Relaxed structures: Pnma CaTiO3(010) on I41/amd TiO2(112)

1 cell of CaTiO3(010) on 1 of TiO2(112), with [100] along [1-10]; the film is strained by +1.8% and −1.7% in the plane and +0.1% along its normal. The learned potential PET-MAD placed the film on the substrate, for up to three pairs of terminations. DFT then relaxed up to 6 Å on each side of the interface, with the rest of the substrate held and the rest of the film rigid, and the same atoms of each slab alone.

The interface (10 Ca, 62 O and 26 Ti atoms), relaxed in r2SCAN+rVV10:
98
Lattice="5.3533 0 0 0 5.4594 0 0 0 50.4" pbc="T T F"
O 5.276 2.22 6.765
O 4.09 4.95 6.767
Ti 4.228 1.005 7.752
Ti 5.136 3.733 7.752
O 0.067 0.151 8.746
O 3.947 2.88 8.747
O 2.679 0.786 9.007
O 1.334 3.515 9.009
Ti 2.595 2.453 10.034
Ti 1.419 5.182 10.031
O 1.326 1.464 11
O 2.688 4.193 11.002
O 3.99 2.121 11.385
O 0.023 4.851 11.383
Ti 0 1.102 12.346
Ti 4.015 3.832 12.346
O 4.015 0.102 13.319
O 0 2.831 13.319
O 1.338 0.79 13.706
O 2.677 3.52 13.706
Ti 1.338 2.519 14.679
Ti 2.677 5.249 14.679
O 2.677 1.519 15.652
O 1.338 4.249 15.652
O 0 2.208 16.039
O 4.015 4.937 16.039
Ti 4.015 1.207 17.012
Ti 0 3.937 17.012
O 0 0.207 17.985
O 4.015 2.937 17.985
O 2.677 0.895 18.372
O 1.338 3.625 18.372
Ti 2.677 2.625 19.345
Ti 1.338 5.354 19.345
O 1.304 1.622 20.286
O 2.662 4.328 20.343
O 4.012 2.304 20.687
O 0.035 4.999 20.724
Ti 5.286 1.324 21.625
Ti 4.085 4.015 21.714
O 3.982 0.265 22.569
O 5.282 2.995 22.733
O 1.312 1.142 22.933
O 2.738 3.653 23.155
Ti 2.444 0.051 23.756
Ti 1.445 2.799 24.161
O 0.978 4.628 24.602
O 2.972 1.465 24.707
O 1.432 2.754 26.077
O 4.188 3.391 26.338
Ti 3.3 1.871 26.583
Ti 0.542 4.572 26.567
O 4.652 0.569 26.843
O 1.944 0.17 26.965
Ca 0.686 1.71 28.387
O 3.008 2.207 28.432
O 0.428 4.02 28.417
Ca 3.373 4.538 28.417
O 2.028 0.175 30.038
O 4.699 0.582 29.992
Ti 3.157 1.768 30.341
Ti 0.501 4.488 30.316
O 4.3 3.309 30.632
O 1.622 2.908 30.651
O 3.25 1.332 32.22
Ca 0.299 1.777 32.22
Ca 2.978 4.455 32.22
O 0.58 4.894 32.221
O 1.614 2.909 33.827
O 4.292 3.326 33.823
Ti 3.161 1.755 34.127
Ti 0.484 4.484 34.127
O 2.028 0.183 34.432
O 4.707 0.599 34.427
Ca 0.669 1.731 36.034
O 3.07 2.176 36.035
O 0.389 4.073 36.034
Ca 3.342 4.516 36.034
O 2.028 0.184 37.638
O 4.706 0.597 37.64
Ti 3.16 1.754 37.941
Ti 0.484 4.483 37.941
O 1.615 2.91 38.242
O 4.293 3.326 38.247
O 3.243 1.355 39.827
Ca 0.312 1.759 39.803
Ca 2.99 4.479 39.802
O 0.569 4.884 39.827
O 1.561 2.879 41.485
O 4.237 3.359 41.484
Ti 3.199 1.748 41.787
Ti 0.524 4.49 41.786
O 2.054 0.147 42.01
O 4.733 0.634 42.009
Ca 0.69 1.878 43.425
Ca 3.368 4.36 43.423
O 3.033 2.1 43.639
O 0.359 4.143 43.64

The strained slab of Pnma CaTiO3(010) alone (10 Ca, 30 O and 10 Ti atoms), relaxed in r2SCAN+rVV10:
50
Lattice="5.3533 0 0 0 5.4594 0 0 0 30.72" pbc="T T F"
O 1.65 2.967 6.678
O 4.327 3.255 6.676
Ti 3.234 1.84 7.022
Ti 0.557 4.383 7.022
O 1.867 0.272 7.187
O 4.544 0.491 7.187
Ca 0.613 1.673 8.675
Ca 3.29 4.55 8.675
O 3.101 2.184 8.826
O 0.422 4.039 8.826
O 2.05 0.181 10.407
O 4.726 0.582 10.409
Ti 3.099 1.736 10.744
Ti 0.424 4.492 10.743
O 1.655 2.914 11.052
O 4.332 3.308 11.054
O 3.251 1.33 12.619
Ca 0.3 1.774 12.619
Ca 2.979 4.453 12.618
O 0.581 4.892 12.619
O 1.614 2.906 14.225
O 4.293 3.324 14.222
Ti 3.161 1.753 14.526
Ti 0.485 4.482 14.525
O 2.029 0.181 14.83
O 4.707 0.596 14.825
Ca 0.669 1.728 16.433
O 3.071 2.174 16.433
O 0.39 4.071 16.433
Ca 3.343 4.513 16.433
O 2.029 0.181 18.037
O 4.706 0.594 18.039
Ti 3.161 1.752 18.34
Ti 0.485 4.481 18.34
O 1.615 2.907 18.64
O 4.293 3.323 18.645
O 3.244 1.352 20.226
Ca 0.313 1.757 20.201
Ca 2.99 4.476 20.201
O 0.57 4.881 20.226
O 1.562 2.877 21.884
O 4.238 3.357 21.882
Ti 3.2 1.746 22.185
Ti 0.524 4.488 22.185
O 2.055 0.145 22.409
O 4.733 0.632 22.407
Ca 0.691 1.875 23.824
Ca 3.369 4.358 23.821
O 3.033 2.097 24.037
O 0.36 4.14 24.038

The interface (10 Ca, 62 O and 26 Ti atoms), relaxed in r2SCAN+rVV10:
98
Lattice="5.3533 0 0 0 5.4594 0 0 0 50.4" pbc="T T F"
O 5.276 2.22 6.821
O 4.09 4.95 6.823
Ti 4.228 1.005 7.808
Ti 5.136 3.733 7.808
O 0.067 0.151 8.802
O 3.947 2.88 8.803
O 2.679 0.786 9.063
O 1.334 3.515 9.065
Ti 2.595 2.453 10.091
Ti 1.419 5.182 10.087
O 1.326 1.464 11.056
O 2.688 4.193 11.058
O 3.99 2.121 11.441
O 0.023 4.851 11.44
Ti 0 1.102 12.402
Ti 4.015 3.832 12.402
O 4.015 0.102 13.375
O 0 2.831 13.375
O 1.338 0.79 13.762
O 2.677 3.52 13.762
Ti 1.338 2.519 14.735
Ti 2.677 5.249 14.735
O 2.677 1.519 15.708
O 1.338 4.249 15.708
O 0 2.208 16.095
O 4.015 4.937 16.095
Ti 4.015 1.207 17.068
Ti 0 3.937 17.068
O 0 0.207 18.041
O 4.015 2.937 18.041
O 2.677 0.895 18.428
O 1.338 3.625 18.428
Ti 2.677 2.625 19.401
Ti 1.338 5.354 19.401
O 2.735 4.379 20.302
O 1.323 1.627 20.37
O 4.012 2.299 20.782
O 0.029 5.018 20.798
Ti 4.025 4.009 21.68
Ti 0.056 1.27 21.809
O 4.181 0.21 22.883
O 5.176 2.957 22.853
O 2.546 3.851 22.854
O 1.395 1.04 23.042
Ti 1.413 2.956 23.899
Ti 2.792 0.192 24.169
O 2.763 1.95 24.737
O 1.399 4.524 24.876
O 3.579 5.365 25.994
O 0.448 2.467 26.26
Ca 3.576 3.008 26.405
Ca 0.476 0.205 26.467
O 2.191 3.883 27.958
Ti 0.662 2.794 28.068
O 4.867 4.31 28.062
Ti 3.284 0.024 28.187
O 1.75 1.119 28.315
O 4.404 1.546 28.356
Ca 3.149 2.718 30.069
O 0.736 3.076 30.087
O 3.351 5.089 30.052
Ca 0.471 5.456 30.076
O 1.763 1.146 31.664
O 4.441 1.563 31.661
Ti 0.633 2.721 31.964
Ti 3.31 5.452 31.965
O 2.177 3.88 32.269
O 4.856 4.295 32.264
O 3.219 0.413 33.872
O 0.538 2.311 33.872
Ca 3.491 2.753 33.872
Ca 0.818 5.427 33.872
O 2.177 3.881 35.476
O 4.855 4.294 35.478
Ti 0.633 2.721 35.779
Ti 3.309 5.451 35.779
O 1.764 1.147 36.079
O 4.442 1.563 36.085
Ca 0.449 0.014 37.685
Ca 3.128 2.692 37.685
O 0.729 3.131 37.686
O 3.4 5.029 37.686
O 1.795 1.15 39.254
O 4.473 1.555 39.251
Ti 0.572 2.729 39.552
Ti 3.248 5.429 39.553
O 2.197 3.88 39.889
O 4.874 4.285 39.887
O 3.241 0.421 41.471
O 0.559 2.282 41.47
Ca 3.446 2.792 41.613
Ca 0.77 5.373 41.614
O 2.022 3.961 43.114
O 4.698 4.199 43.115
Ti 3.387 0.084 43.275
Ti 0.71 2.623 43.272
O 1.79 1.197 43.621
O 4.467 1.505 43.623

The strained slab of Pnma CaTiO3(010) alone (10 Ca, 30 O and 10 Ti atoms), relaxed in r2SCAN+rVV10:
50
Lattice="5.3533 0 0 0 5.4594 0 0 0 30.72" pbc="T T F"
O 3.183 0.28 6.676
O 0.506 2.303 6.676
Ca 0.846 0.047 6.892
Ca 3.522 2.534 6.892
O 2.209 3.774 8.302
O 4.887 4.268 8.303
Ti 0.675 2.661 8.532
Ti 3.352 5.379 8.532
O 1.707 1.049 8.838
O 4.383 1.534 8.838
Ca 3.13 2.646 10.52
O 0.715 3.059 10.484
O 3.388 4.983 10.484
Ca 0.453 5.395 10.521
O 1.76 1.081 12.079
O 4.439 1.498 12.076
Ti 0.631 2.656 12.379
Ti 3.307 5.387 12.38
O 2.175 3.815 12.684
O 4.853 4.231 12.679
O 3.216 0.348 14.287
O 0.536 2.246 14.286
Ca 3.489 2.688 14.287
Ca 0.815 5.362 14.286
O 2.175 3.816 15.89
O 4.852 4.229 15.893
Ti 0.631 2.656 16.194
Ti 3.307 5.386 16.194
O 1.761 1.082 16.494
O 4.439 1.498 16.499
Ca 3.125 2.627 18.1
O 0.727 3.067 18.101
O 3.397 4.964 18.1
Ca 0.446 5.408 18.1
O 1.792 1.085 19.669
O 4.47 1.49 19.666
Ti 0.569 2.664 19.967
Ti 3.246 5.364 19.968
O 2.195 3.815 20.304
O 4.871 4.22 20.301
O 3.238 0.356 21.886
O 0.556 2.217 21.884
Ca 3.443 2.727 22.028
Ca 0.767 5.308 22.029
O 2.019 3.896 23.529
O 4.695 4.134 23.53
Ti 3.384 0.019 23.69
Ti 0.707 2.558 23.687
O 1.787 1.132 24.036
O 4.464 1.44 24.038
